Relaxed structures from a DFT study of an adlayer of atomic Cl on Ni/Si-terminated NiSi(111)

They can include metastable forms and reference structures, such as a clean host or a free molecule. Learned potentials proposed many of the starting structures, and made any amorphous part.

A slab (Cl12Ni42Si48), relaxed in rev-vdW-DF2 with the first 51 atoms held:
102
Lattice="12.2077 0 0 -3.6401 9.4845 0 0 0 25" pbc="T T F"
Si 10.925 0.632 6
Si 5.643 3.794 6
Si 0.36 6.955 6
Ni 10.224 2.833 6.214
Ni 4.942 5.995 6.214
Ni -0.341 9.156 6.214
Si 5.426 0.475 6.349
Si 0.144 3.637 6.349
Si 7.069 6.798 6.349
Si 1.746 1.488 6.425
Si 8.671 4.65 6.425
Si 3.389 7.811 6.425
Ni 3.874 2.291 6.56
Ni -1.409 5.453 6.56
Ni 5.516 8.614 6.56
Si 8.455 1.331 6.774
Si 3.172 4.492 6.774
Si -2.11 7.654 6.774
Ni 6.365 2.25 7.511
Ni 1.083 5.412 7.511
Ni 8.008 8.573 7.511
Ni -0.119 1.743 7.78
Ni 6.806 4.905 7.78
Ni 1.523 8.066 7.78
Si 9.998 2.662 8.517
Si 4.716 5.824 8.517
Si -0.567 8.985 8.517
Ni 2.372 1.702 8.731
Ni 9.297 4.863 8.731
Ni 4.015 8.025 8.731
Si 6.102 0.357 8.942
Si 4.499 2.505 8.866
Si 0.82 3.518 8.942
Si -0.783 5.667 8.866
Si 7.745 6.68 8.942
Si 6.142 8.828 8.866
Ni 8.229 1.16 9.077
Ni 2.947 4.321 9.077
Ni -2.336 7.483 9.077
Si 0.603 0.2 9.291
Si 7.528 3.361 9.291
Si 2.246 6.522 9.291
Ni 10.721 1.119 10.028
Ni 5.438 4.28 10.028
Ni 0.156 7.441 10.028
Ni 4.236 0.612 10.296
Ni -1.046 3.773 10.296
Ni 5.879 6.934 10.296
Si 2.147 1.531 11.033
Si 9.072 4.692 11.033
Si 3.789 7.854 11.033
Ni 6.683 0.578 11.244
Ni 1.4 3.74 11.244
Ni 8.325 6.901 11.245
Si 8.824 1.338 11.389
Si 5.136 2.403 11.384
Si 3.542 4.499 11.389
Si -0.146 5.564 11.385
Si -1.741 7.66 11.389
Si 6.779 8.726 11.384
Ni 0.393 0.031 11.587
Ni 7.318 3.193 11.587
Ni 2.035 6.354 11.587
Si -0.31 2.218 11.749
Si 6.615 5.38 11.749
Si 1.332 8.541 11.749
Ni 9.779 3.072 12.641
Ni 4.496 6.233 12.641
Ni -0.786 9.394 12.641
Ni 3.249 2.613 12.848
Ni -2.033 5.775 12.848
Ni 4.892 8.937 12.848
Ni 5.729 2.463 13.507
Ni 0.448 5.624 13.507
Ni 7.373 8.785 13.507
Ni -0.341 1.823 13.894
Si 7.877 2.817 13.903
Ni 6.582 4.984 13.895
Si 2.595 5.979 13.903
Ni 1.301 8.146 13.895
Si -2.688 9.14 13.903
Si 9.621 1.09 14.107
Si 4.335 4.251 14.107
Si -0.945 7.413 14.107
Si 6.777 0.439 14.169
Si 4.216 0.92 14.214
Si 1.497 3.602 14.17
Si -1.065 4.081 14.214
Si 8.419 6.762 14.169
Si 5.858 7.243 14.214
Cl 0.711 0.709 15.733
Cl 7.636 3.87 15.733
Cl 2.353 7.032 15.734
Cl 3.788 1.144 16.215
Cl 9.825 1.2 16.184
Cl -1.494 4.305 16.214
Cl 4.543 4.361 16.184
Cl -0.741 7.522 16.183
Cl 5.431 7.467 16.215
Cl 6.864 0.481 16.28
Cl 1.582 3.642 16.281
Cl 8.506 6.804 16.28

A slab (Cl12Ni42Si48), relaxed in rev-vdW-DF2 with the first 51 atoms held:
102
Lattice="12.2077 0 0 -3.6401 9.4845 0 0 0 25" pbc="T T F"
Si 10.925 0.632 6
Si 5.643 3.794 6
Si 0.36 6.955 6
Ni 10.224 2.833 6.214
Ni 4.942 5.995 6.214
Ni -0.341 9.156 6.214
Si 5.426 0.475 6.349
Si 0.144 3.637 6.349
Si 7.069 6.798 6.349
Si 1.746 1.488 6.425
Si 8.671 4.65 6.425
Si 3.389 7.811 6.425
Ni 3.874 2.291 6.56
Ni -1.409 5.453 6.56
Ni 5.516 8.614 6.56
Si 8.455 1.331 6.774
Si 3.172 4.492 6.774
Si -2.11 7.654 6.774
Ni 6.365 2.25 7.511
Ni 1.083 5.412 7.511
Ni 8.008 8.573 7.511
Ni -0.119 1.743 7.78
Ni 6.806 4.905 7.78
Ni 1.523 8.066 7.78
Si 9.998 2.662 8.517
Si 4.716 5.824 8.517
Si -0.567 8.985 8.517
Ni 2.372 1.702 8.731
Ni 9.297 4.863 8.731
Ni 4.015 8.025 8.731
Si 6.102 0.357 8.942
Si 4.499 2.505 8.866
Si 0.82 3.518 8.942
Si -0.783 5.667 8.866
Si 7.745 6.68 8.942
Si 6.142 8.828 8.866
Ni 8.229 1.16 9.077
Ni 2.947 4.321 9.077
Ni -2.336 7.483 9.077
Si 0.603 0.2 9.291
Si 7.528 3.361 9.291
Si 2.246 6.522 9.291
Ni 10.721 1.119 10.028
Ni 5.438 4.28 10.028
Ni 0.156 7.441 10.028
Ni 4.236 0.612 10.296
Ni -1.046 3.773 10.296
Ni 5.879 6.934 10.296
Si 2.147 1.531 11.033
Si 9.072 4.692 11.033
Si 3.789 7.854 11.033
Ni 1.406 3.745 11.227
Ni 6.728 0.612 11.304
Ni 8.328 6.883 11.287
Si 6.833 8.727 11.303
Si 8.861 1.411 11.427
Si 5.167 2.406 11.44
Si 3.541 4.502 11.369
Si -0.154 5.55 11.416
Si -1.746 7.616 11.416
Ni 0.422 0.03 11.601
Ni 7.356 3.195 11.61
Ni 2.029 6.353 11.592
Si -0.291 2.22 11.706
Si 1.296 8.542 11.732
Si 6.593 5.372 11.762
Ni 4.444 6.26 12.632
Ni -0.842 9.378 12.63
Ni 9.831 3.07 12.749
Ni 5.015 8.924 12.743
Ni 3.232 2.582 12.852
Ni -2.057 5.677 12.997
Ni 7.449 8.644 13.421
Ni 0.461 5.623 13.54
Si 6.642 0.016 13.58
Ni 5.809 2.419 13.56
Ni -0.132 1.769 13.834
Ni 6.338 5.114 13.917
Ni 1.186 8.133 13.873
Si 9.865 1.04 13.952
Si 8.287 4.062 14.042
Si 4.232 4.269 13.95
Si 2.572 6.168 13.962
Si -2.675 9.069 13.978
Si 4.138 0.914 14.178
Si 1.687 3.716 14.236
Si 8.296 6.653 14.23
Si 5.755 7.35 14.231
Si -0.864 3.983 14.285
Si -0.983 7.339 14.255
Cl 6.88 1.324 15.287
Cl 0.783 0.762 15.768
Cl 2.245 7.17 15.847
Cl 5.046 4.421 15.931
Cl 9.837 1.097 16.027
Cl 8.201 3.796 16.117
Cl 3.934 1.006 16.235
Cl 5.254 7.622 16.211
Cl 1.993 3.658 16.326
Cl -1.056 4.152 16.328
Cl 8.343 6.871 16.33
Cl -0.872 7.433 16.341

A slab (Cl12Ni42Si48), relaxed in rev-vdW-DF2 with the first 51 atoms held:
102
Lattice="12.2077 0 0 -3.6401 9.4845 0 0 0 25" pbc="T T F"
Si 10.925 0.632 6
Si 5.643 3.794 6
Si 0.36 6.955 6
Ni 10.224 2.833 6.214
Ni 4.942 5.995 6.214
Ni -0.341 9.156 6.214
Si 5.426 0.475 6.349
Si 0.144 3.637 6.349
Si 7.069 6.798 6.349
Si 1.746 1.488 6.425
Si 8.671 4.65 6.425
Si 3.389 7.811 6.425
Ni 3.874 2.291 6.56
Ni -1.409 5.453 6.56
Ni 5.516 8.614 6.56
Si 8.455 1.331 6.774
Si 3.172 4.492 6.774
Si -2.11 7.654 6.774
Ni 6.365 2.25 7.511
Ni 1.083 5.412 7.511
Ni 8.008 8.573 7.511
Ni -0.119 1.743 7.78
Ni 6.806 4.905 7.78
Ni 1.523 8.066 7.78
Si 9.998 2.662 8.517
Si 4.716 5.824 8.517
Si -0.567 8.985 8.517
Ni 2.372 1.702 8.731
Ni 9.297 4.863 8.731
Ni 4.015 8.025 8.731
Si 6.102 0.357 8.942
Si 4.499 2.505 8.866
Si 0.82 3.518 8.942
Si -0.783 5.667 8.866
Si 7.745 6.68 8.942
Si 6.142 8.828 8.866
Ni 8.229 1.16 9.077
Ni 2.947 4.321 9.077
Ni -2.336 7.483 9.077
Si 0.603 0.2 9.291
Si 7.528 3.361 9.291
Si 2.246 6.522 9.291
Ni 10.721 1.119 10.028
Ni 5.438 4.28 10.028
Ni 0.156 7.441 10.028
Ni 4.236 0.612 10.296
Ni -1.046 3.773 10.296
Ni 5.879 6.934 10.296
Si 2.147 1.531 11.033
Si 9.072 4.692 11.033
Si 3.789 7.854 11.033
Ni 6.684 0.578 11.245
Ni 1.401 3.741 11.245
Ni 8.326 6.901 11.247
Si 8.825 1.335 11.388
Si 5.137 2.403 11.384
Si 3.543 4.498 11.389
Si -0.146 5.564 11.384
Si -1.741 7.659 11.39
Si 6.779 8.726 11.384
Ni 0.394 0.031 11.586
Ni 7.32 3.192 11.587
Ni 2.036 6.354 11.587
Si -0.309 2.218 11.747
Si 6.615 5.379 11.748
Si 1.333 8.542 11.747
Ni 9.78 3.069 12.639
Ni 4.498 6.231 12.642
Ni -0.786 9.392 12.643
Ni 3.251 2.61 12.848
Ni -2.032 5.772 12.849
Ni 4.894 8.932 12.849
Ni 5.734 2.457 13.505
Ni 0.449 5.618 13.506
Ni 7.375 8.78 13.506
Ni -0.339 1.819 13.892
Si 7.881 2.816 13.902
Ni 6.591 4.98 13.893
Si 2.597 5.973 13.901
Ni 1.303 8.14 13.891
Si -2.686 9.136 13.902
Si 9.625 1.086 14.107
Si 4.345 4.248 14.105
Si -0.941 7.409 14.107
Si 6.778 0.435 14.169
Si 4.219 0.915 14.213
Si 1.494 3.595 14.17
Si -1.067 4.076 14.214
Si 8.425 6.761 14.174
Si 5.863 7.237 14.214
Cl 0.713 0.703 15.732
Cl 7.635 3.868 15.733
Cl 2.357 7.027 15.73
Cl 3.792 1.141 16.213
Cl 9.824 1.197 16.184
Cl -1.493 4.302 16.214
Cl 4.54 4.357 16.182
Cl -0.737 7.519 16.184
Cl 5.434 7.464 16.214
Cl 6.866 0.475 16.279
Cl 1.581 3.635 16.281
Cl 8.509 6.802 16.285

A slab (Cl13Ni42Si48), relaxed in rev-vdW-DF2 with the first 51 atoms held:
103
Lattice="12.2077 0 0 -3.6401 9.4845 0 0 0 25" pbc="T T F"
Si 10.925 0.632 6
Si 5.643 3.794 6
Si 0.36 6.955 6
Ni 10.224 2.833 6.214
Ni 4.942 5.995 6.214
Ni -0.341 9.156 6.214
Si 5.426 0.475 6.349
Si 0.144 3.637 6.349
Si 7.069 6.798 6.349
Si 1.746 1.488 6.425
Si 8.671 4.65 6.425
Si 3.389 7.811 6.425
Ni 3.874 2.291 6.56
Ni -1.409 5.453 6.56
Ni 5.516 8.614 6.56
Si 8.455 1.331 6.774
Si 3.172 4.492 6.774
Si -2.11 7.654 6.774
Ni 6.365 2.25 7.511
Ni 1.083 5.412 7.511
Ni 8.008 8.573 7.511
Ni -0.119 1.743 7.78
Ni 6.806 4.905 7.78
Ni 1.523 8.066 7.78
Si 9.998 2.662 8.517
Si 4.716 5.824 8.517
Si -0.567 8.985 8.517
Ni 2.372 1.702 8.731
Ni 9.297 4.863 8.731
Ni 4.015 8.025 8.731
Si 6.102 0.357 8.942
Si 4.499 2.505 8.866
Si 0.82 3.518 8.942
Si -0.783 5.667 8.866
Si 7.745 6.68 8.942
Si 6.142 8.828 8.866
Ni 8.229 1.16 9.077
Ni 2.947 4.321 9.077
Ni -2.336 7.483 9.077
Si 0.603 0.2 9.291
Si 7.528 3.361 9.291
Si 2.246 6.522 9.291
Ni 10.721 1.119 10.028
Ni 5.438 4.28 10.028
Ni 0.156 7.441 10.028
Ni 4.236 0.612 10.296
Ni -1.046 3.773 10.296
Ni 5.879 6.934 10.296
Si 2.147 1.531 11.033
Si 9.072 4.692 11.033
Si 3.789 7.854 11.033
Ni 6.742 0.576 11.241
Ni 1.417 3.728 11.284
Si -0.098 5.559 11.316
Ni 8.359 6.931 11.252
Si 8.865 1.39 11.433
Si 3.544 4.477 11.416
Si -1.722 7.71 11.417
Si 5.135 2.406 11.457
Si 6.814 8.74 11.46
Ni 0.436 0.037 11.637
Ni 7.321 3.17 11.556
Ni 2.052 6.349 11.595
Si -0.304 2.215 11.744
Si 6.583 5.339 11.72
Si 1.318 8.521 11.697
Ni 9.857 3.153 12.495
Ni 4.44 6.239 12.662
Ni -1.939 5.738 12.751
Ni -0.811 9.368 12.763
Ni 4.989 9.011 12.926
Ni 3.205 2.529 13.034
Ni 0.503 5.481 13.444
Si 6.383 0.299 13.46
Si 8.28 6.383 13.527
Ni 5.761 2.469 13.649
Ni 7.443 8.678 13.588
Ni 1.256 8.039 13.813
Ni -0.617 1.91 13.885
Ni 6.512 4.947 13.858
Si 2.584 6 13.972
Si -0.858 7.281 14.039
Si 1.375 0.961 14.062
Si 9.278 1.62 14.053
Si 1.36 3.516 14.243
Si -1.182 4.15 14.21
Si 5.847 7.151 14.197
Si 4.245 0.879 14.35
Si 4.303 4.189 14.263
Cl 3.98 9.238 15.128
Si 7.381 2.606 15.202
Cl 8.557 7.683 15.277
Cl 10.538 1.027 15.776
Cl 7.52 4.65 15.862
Cl 2.288 6.954 15.858
Cl 1.453 0.631 16.128
Cl -0.846 7.214 16.131
Cl 10.48 4.205 16.202
Cl 1.375 3.704 16.341
Cl 5.646 7.167 16.294
Cl 4.472 0.703 16.392
Cl 4.372 4.161 16.356
Cl 7.396 1.945 17.208

A slab (Cl13Ni42Si48), relaxed in rev-vdW-DF2 with the first 51 atoms held:
103
Lattice="12.2077 0 0 -3.6401 9.4845 0 0 0 25" pbc="T T F"
Si 10.925 0.632 6
Si 5.643 3.794 6
Si 0.36 6.955 6
Ni 10.224 2.833 6.214
Ni 4.942 5.995 6.214
Ni -0.341 9.156 6.214
Si 5.426 0.475 6.349
Si 0.144 3.637 6.349
Si 7.069 6.798 6.349
Si 1.746 1.488 6.425
Si 8.671 4.65 6.425
Si 3.389 7.811 6.425
Ni 3.874 2.291 6.56
Ni -1.409 5.453 6.56
Ni 5.516 8.614 6.56
Si 8.455 1.331 6.774
Si 3.172 4.492 6.774
Si -2.11 7.654 6.774
Ni 6.365 2.25 7.511
Ni 1.083 5.412 7.511
Ni 8.008 8.573 7.511
Ni -0.119 1.743 7.78
Ni 6.806 4.905 7.78
Ni 1.523 8.066 7.78
Si 9.998 2.662 8.517
Si 4.716 5.824 8.517
Si -0.567 8.985 8.517
Ni 2.372 1.702 8.731
Ni 9.297 4.863 8.731
Ni 4.015 8.025 8.731
Si 6.102 0.357 8.942
Si 4.499 2.505 8.866
Si 0.82 3.518 8.942
Si -0.783 5.667 8.866
Si 7.745 6.68 8.942
Si 6.142 8.828 8.866
Ni 8.229 1.16 9.077
Ni 2.947 4.321 9.077
Ni -2.336 7.483 9.077
Si 0.603 0.2 9.291
Si 7.528 3.361 9.291
Si 2.246 6.522 9.291
Ni 10.721 1.119 10.028
Ni 5.438 4.28 10.028
Ni 0.156 7.441 10.028
Ni 4.236 0.612 10.296
Ni -1.046 3.773 10.296
Ni 5.879 6.934 10.296
Si 2.147 1.531 11.033
Si 9.072 4.692 11.033
Si 3.789 7.854 11.033
Ni 6.684 0.584 11.233
Ni 1.414 3.705 11.333
Si -0.05 5.546 11.327
Ni 8.381 6.922 11.264
Si 8.832 1.362 11.396
Si 5.138 2.424 11.413
Si -1.687 7.683 11.442
Si 3.56 4.537 11.461
Ni 2.068 6.327 11.51
Si 6.817 8.723 11.457
Ni 7.308 3.179 11.561
Ni -3.219 9.479 11.589
Si -0.36 2.187 11.738
Si 6.548 5.354 11.748
Si 1.302 8.529 11.842
Ni 9.768 3.106 12.543
Ni 4.444 6.293 12.602
Ni -1.862 5.711 12.722
Ni -0.816 9.406 12.739
Ni 4.961 8.969 12.826
Ni 3.244 2.682 12.881
Ni 0.662 5.322 13.484
Si 8.288 6.222 13.49
Si 6.557 0.224 13.604
Ni 5.719 2.398 13.62
Ni 7.567 8.609 13.588
Ni 1.984 7.406 13.731
Ni 11.477 1.817 13.876
Si 1.212 3.12 13.91
Ni 6.403 4.988 13.884
Si -0.369 7.347 13.861
Si 1.037 0.453 14.05
Si 9.123 1.418 14.014
Si -1.146 4.128 14.191
Si 5.741 7.251 14.182
Si 4.033 1.108 14.277
Si 4.279 4.273 14.446
Si 7.339 2.516 15.128
Si 2.233 5.385 15.132
Cl 8.554 7.405 15.291
Cl 2.707 8.578 15.452
Cl 10.368 0.983 15.768
Cl 7.636 4.523 15.808
Cl -0.608 7.385 15.92
Cl 1.593 3.359 16.132
Cl 1.146 0.422 16.164
Cl -1.506 4.26 16.227
Cl 5.479 7.333 16.241
Cl 4.064 0.969 16.311
Cl 4.677 4.019 16.546
Cl 7.302 1.672 17.041
Cl 2.213 6.161 17.094

A slab (Cl13Ni42Si48), relaxed in rev-vdW-DF2 with the first 51 atoms held:
103
Lattice="12.2077 0 0 -3.6401 9.4845 0 0 0 25" pbc="T T F"
Si 10.925 0.632 6
Si 5.643 3.794 6
Si 0.36 6.955 6
Ni 10.224 2.833 6.214
Ni 4.942 5.995 6.214
Ni -0.341 9.156 6.214
Si 5.426 0.475 6.349
Si 0.144 3.637 6.349
Si 7.069 6.798 6.349
Si 1.746 1.488 6.425
Si 8.671 4.65 6.425
Si 3.389 7.811 6.425
Ni 3.874 2.291 6.56
Ni -1.409 5.453 6.56
Ni 5.516 8.614 6.56
Si 8.455 1.331 6.774
Si 3.172 4.492 6.774
Si -2.11 7.654 6.774
Ni 6.365 2.25 7.511
Ni 1.083 5.412 7.511
Ni 8.008 8.573 7.511
Ni -0.119 1.743 7.78
Ni 6.806 4.905 7.78
Ni 1.523 8.066 7.78
Si 9.998 2.662 8.517
Si 4.716 5.824 8.517
Si -0.567 8.985 8.517
Ni 2.372 1.702 8.731
Ni 9.297 4.863 8.731
Ni 4.015 8.025 8.731
Si 6.102 0.357 8.942
Si 4.499 2.505 8.866
Si 0.82 3.518 8.942
Si -0.783 5.667 8.866
Si 7.745 6.68 8.942
Si 6.142 8.828 8.866
Ni 8.229 1.16 9.077
Ni 2.947 4.321 9.077
Ni -2.336 7.483 9.077
Si 0.603 0.2 9.291
Si 7.528 3.361 9.291
Si 2.246 6.522 9.291
Ni 10.721 1.119 10.028
Ni 5.438 4.28 10.028
Ni 0.156 7.441 10.028
Ni 4.236 0.612 10.296
Ni -1.046 3.773 10.296
Ni 5.879 6.934 10.296
Si 2.147 1.531 11.033
Si 9.072 4.692 11.033
Si 3.789 7.854 11.033
Ni 6.702 0.585 11.231
Ni 8.342 6.895 11.229
Ni 1.385 3.709 11.298
Si 8.838 1.386 11.378
Si 5.173 2.39 11.392
Si 3.535 4.476 11.367
Si -0.144 5.558 11.367
Si 6.781 8.718 11.357
Si -1.743 7.626 11.477
Ni -3.251 9.466 11.537
Ni 7.332 3.177 11.556
Ni 2.046 6.344 11.594
Si 1.366 8.548 11.701
Si -0.359 2.21 11.81
Si 6.672 5.382 11.752
Ni 4.535 6.233 12.569
Ni 9.712 3.11 12.747
Ni -0.73 9.363 12.702
Ni 3.318 2.581 12.844
Ni 4.877 8.911 12.806
Ni -1.934 5.746 12.971
Ni 0.595 5.403 13.448
Ni 7.335 8.887 13.448
Ni 5.814 2.5 13.528
Si 0.998 0.202 13.738
Ni 1.478 8.186 13.846
Si 4.347 4.286 13.948
Ni 6.513 5.055 13.925
Si 2.688 6.128 13.891
Si 9.376 1.128 13.973
Ni -0.68 1.877 13.977
Si -0.646 7.314 14.006
Si 5.866 7.283 14.148
Si 6.855 0.505 14.193
Si 4.321 0.929 14.217
Si 7.843 3.109 14.221
Si -1.001 4.124 14.337
Si 1.953 3.842 14.415
Si 8.572 5.827 14.554
Cl 8.625 8.266 15.152
Cl 1.023 1.525 15.47
Cl 2.397 7.084 15.755
Cl 5.138 4.421 15.93
Cl 10.16 1.054 15.956
Cl -0.791 7.502 16.081
Cl 3.948 1.121 16.246
Cl 5.574 7.496 16.183
Cl 7.01 0.333 16.291
Cl 7.987 3.133 16.302
Cl -1.095 4.179 16.397
Cl 2.11 4.015 16.528
Cl 8.557 5.971 16.694

A slab (Cl13Ni42Si48), relaxed in rev-vdW-DF2 with the first 51 atoms held:
103
Lattice="12.2077 0 0 -3.6401 9.4845 0 0 0 25" pbc="T T F"
Si 10.925 0.632 6
Si 5.643 3.794 6
Si 0.36 6.955 6
Ni 10.224 2.833 6.214
Ni 4.942 5.995 6.214
Ni -0.341 9.156 6.214
Si 5.426 0.475 6.349
Si 0.144 3.637 6.349
Si 7.069 6.798 6.349
Si 1.746 1.488 6.425
Si 8.671 4.65 6.425
Si 3.389 7.811 6.425
Ni 3.874 2.291 6.56
Ni -1.409 5.453 6.56
Ni 5.516 8.614 6.56
Si 8.455 1.331 6.774
Si 3.172 4.492 6.774
Si -2.11 7.654 6.774
Ni 6.365 2.25 7.511
Ni 1.083 5.412 7.511
Ni 8.008 8.573 7.511
Ni -0.119 1.743 7.78
Ni 6.806 4.905 7.78
Ni 1.523 8.066 7.78
Si 9.998 2.662 8.517
Si 4.716 5.824 8.517
Si -0.567 8.985 8.517
Ni 2.372 1.702 8.731
Ni 9.297 4.863 8.731
Ni 4.015 8.025 8.731
Si 6.102 0.357 8.942
Si 4.499 2.505 8.866
Si 0.82 3.518 8.942
Si -0.783 5.667 8.866
Si 7.745 6.68 8.942
Si 6.142 8.828 8.866
Ni 8.229 1.16 9.077
Ni 2.947 4.321 9.077
Ni -2.336 7.483 9.077
Si 0.603 0.2 9.291
Si 7.528 3.361 9.291
Si 2.246 6.522 9.291
Ni 10.721 1.119 10.028
Ni 5.438 4.28 10.028
Ni 0.156 7.441 10.028
Ni 4.236 0.612 10.296
Ni -1.046 3.773 10.296
Ni 5.879 6.934 10.296
Si 2.147 1.531 11.033
Si 9.072 4.692 11.033
Si 3.789 7.854 11.033
Ni 6.753 0.575 11.176
Ni 1.394 3.748 11.275
Ni 8.328 6.874 11.324
Si 8.875 1.363 11.402
Si 5.136 2.409 11.399
Si 3.537 4.527 11.424
Si -0.157 5.552 11.439
Si 6.836 8.694 11.406
Si -1.712 7.643 11.46
Ni -3.207 9.421 11.497
Ni 7.312 3.135 11.588
Ni 2.025 6.316 11.567
Si 1.349 8.519 11.687
Si -0.324 2.283 11.846
Si 6.571 5.357 11.774
Ni 9.717 3.097 12.718
Ni 4.418 6.312 12.699
Ni -0.83 9.444 12.651
Ni 3.225 2.603 12.793
Ni 5.07 8.924 12.798
Ni -2.04 5.833 12.949
Si 6.285 0.52 13.352
Si 0.9 0.77 13.525
Ni 7.638 8.61 13.516
Ni 5.653 2.675 13.563
Ni 0.573 5.556 13.615
Ni 0.747 2.97 13.763
Si 10.241 1.173 13.868
Ni 6.228 5.051 13.937
Si 2.573 6.642 13.902
Ni 1.083 8.348 13.854
Si 7.874 3.536 14.009
Si 4.013 4.368 14.109
Si 8.225 6.257 14.161
Si 5.913 7.294 14.249
Si 4.106 1.077 14.263
Si -1.159 4.203 14.279
Si -0.862 7.271 14.27
Cl 7.808 0.366 14.796
Si 1.858 4.529 15.216
Cl -3.033 9.028 15.25
Cl 2.321 7.784 15.757
Cl 1.347 2.512 15.94
Cl 10.417 1.22 15.953
Cl 5.141 4.477 15.996
Cl 7.889 3.085 16.058
Cl 4.199 1.146 16.337
Cl -1.38 4.265 16.322
Cl 8.386 6.304 16.27
Cl 5.505 7.593 16.274
Cl -0.783 7.369 16.362
Cl 2.025 5.143 17.212

A slab (Cl14Ni42Si48), relaxed in rev-vdW-DF2 with the first 51 atoms held:
104
Lattice="12.2077 0 0 -3.6401 9.4845 0 0 0 25" pbc="T T F"
Si 10.925 0.632 6
Si 5.643 3.794 6
Si 0.36 6.955 6
Ni 10.224 2.833 6.214
Ni 4.942 5.995 6.214
Ni -0.341 9.156 6.214
Si 5.426 0.475 6.349
Si 0.144 3.637 6.349
Si 7.069 6.798 6.349
Si 1.746 1.488 6.425
Si 8.671 4.65 6.425
Si 3.389 7.811 6.425
Ni 3.874 2.291 6.56
Ni -1.409 5.453 6.56
Ni 5.516 8.614 6.56
Si 8.455 1.331 6.774
Si 3.172 4.492 6.774
Si -2.11 7.654 6.774
Ni 6.365 2.25 7.511
Ni 1.083 5.412 7.511
Ni 8.008 8.573 7.511
Ni -0.119 1.743 7.78
Ni 6.806 4.905 7.78
Ni 1.523 8.066 7.78
Si 9.998 2.662 8.517
Si 4.716 5.824 8.517
Si -0.567 8.985 8.517
Ni 2.372 1.702 8.731
Ni 9.297 4.863 8.731
Ni 4.015 8.025 8.731
Si 6.102 0.357 8.942
Si 4.499 2.505 8.866
Si 0.82 3.518 8.942
Si -0.783 5.667 8.866
Si 7.745 6.68 8.942
Si 6.142 8.828 8.866
Ni 8.229 1.16 9.077
Ni 2.947 4.321 9.077
Ni -2.336 7.483 9.077
Si 0.603 0.2 9.291
Si 7.528 3.361 9.291
Si 2.246 6.522 9.291
Ni 10.721 1.119 10.028
Ni 5.438 4.28 10.028
Ni 0.156 7.441 10.028
Ni 4.236 0.612 10.296
Ni -1.046 3.773 10.296
Ni 5.879 6.934 10.296
Si 2.147 1.531 11.033
Si 9.072 4.692 11.033
Si 3.789 7.854 11.033
Ni 8.324 6.872 11.226
Ni 6.734 0.586 11.255
Ni 1.38 3.739 11.288
Si 6.893 8.72 11.337
Si 8.887 1.441 11.36
Si 5.132 2.397 11.437
Si 3.518 4.542 11.374
Si -0.151 5.555 11.368
Si -1.791 7.625 11.429
Ni 0.447 0.041 11.623
Ni 7.302 3.188 11.596
Ni 2.029 6.369 11.566
Si -0.421 2.23 11.835
Si 6.601 5.394 11.764
Si 1.388 8.559 11.763
Ni -0.695 9.329 12.527
Ni 5.029 8.922 12.64
Ni 4.422 6.271 12.678
Ni 9.673 3.106 12.811
Ni 3.221 2.559 12.884
Ni -2.039 5.697 12.924
Si 7.03 0.876 13.517
Ni 0.535 5.525 13.464
Ni 7.3 8.946 13.504
Si 1.455 1.176 13.635
Ni 5.634 2.596 13.643
Si 4.142 4.376 13.946
Ni 6.425 5.068 13.918
Si -0.925 7.322 13.89
Ni 1.133 8.146 13.954
Ni -0.592 1.934 14.052
Si 5.878 7.287 14.147
Si 9.445 1.085 14.173
Si 7.8 3.23 14.171
Si 1.537 3.63 14.226
Si -1.074 4.164 14.343
Si 2.495 6.125 14.306
Si 4.265 0.943 14.513
Si 8.492 5.988 14.607
Cl 8.703 8.191 14.914
Cl 3.02 8.763 14.938
Cl 2.3 0.698 15.607
Cl 4.957 4.292 15.898
Cl -0.472 7.397 15.962
Cl 8.987 0.666 16.162
Cl -0.391 1.365 16.171
Cl 5.661 7.255 16.201
Cl 7.791 3.239 16.251
Cl 1.862 3.508 16.289
Cl -1.219 4.323 16.375
Cl 2.563 6.412 16.417
Cl 5.002 1.158 16.54
Cl 8.585 6.042 16.745
